Relaxed crystal structures

Li2BaSrH6 (Fm-3m), relaxed in r2SCAN:
{"group": "Fm-3m", "cell": {"a": 7.808}, "sites": [["Li", "8c", 0.25, 0.25, 0.25], ["Ba", "4a", 0, 0, 0], ["Sr", "4b", 0.5, 0.5, 0.5], ["H", "24d", 0, 0.25, 0.25]]}

LiBaH3 (Pm-3m), relaxed in r2SCAN:
{"group": "Pm-3m", "cell": {"a": 3.999}, "sites": [["Ba", "1a", 0, 0, 0], ["Li", "1b", 0.5, 0.5, 0.5], ["H", "3c", 0, 0.5, 0.5]]}

RbCaH3 (Pm-3m), relaxed in r2SCAN:
{"group": "Pm-3m", "cell": {"a": 4.515}, "sites": [["Rb", "1a", 0, 0, 0], ["Ca", "1b", 0.5, 0.5, 0.5], ["H", "3c", 0, 0.5, 0.5]]}

K2NaAlH6 (Fm-3m), relaxed in r2SCAN:
{"group": "Fm-3m", "cell": {"a": 8.043}, "sites": [["K", "8c", 0.25, 0.25, 0.25], ["Al", "4a", 0, 0, 0], ["Na", "4b", 0.5, 0.5, 0.5], ["H", "24e", 0.2193, 0, 0]]}

Cs2NaYH6 (Fm-3m), relaxed in r2SCAN:
{"group": "Fm-3m", "cell": {"a": 9.251}, "sites": [["Cs", "8c", 0.25, 0.25, 0.25], ["Y", "4a", 0, 0, 0], ["Na", "4b", 0.5, 0.5, 0.5], ["H", "24e", 0.2364, 0, 0]]}

YH3 (Pm-3m), relaxed in r2SCAN:
{"group": "Pm-3m", "cell": {"a": 4.241}, "sites": [["Y", "1a", 0, 0, 0], ["H", "3d", 0.5, 0, 0]]}

Cs2SrCaH6 (Fm-3m), relaxed in r2SCAN:
{"group": "Fm-3m", "cell": {"a": 9.455}, "sites": [["Cs", "8c", 0.25, 0.25, 0.25], ["Ca", "4a", 0, 0, 0], ["Sr", "4b", 0.5, 0.5, 0.5], ["H", "24e", 0.2419, 0, 0]]}

Cs2SrMgH6 (Fm-3m), relaxed in r2SCAN:
{"group": "Fm-3m", "cell": {"a": 9.004}, "sites": [["Cs", "8c", 0.25, 0.25, 0.25], ["Mg", "4a", 0, 0, 0], ["Sr", "4b", 0.5, 0.5, 0.5], ["H", "24e", 0.2267, 0, 0]]}

Rb2CaMgH6 (Fm-3m), relaxed in r2SCAN:
{"group": "Fm-3m", "cell": {"a": 8.579}, "sites": [["Rb", "8c", 0.25, 0.25, 0.25], ["Mg", "4a", 0, 0, 0], ["Ca", "4b", 0.5, 0.5, 0.5], ["H", "24e", 0.2351, 0, 0]]}
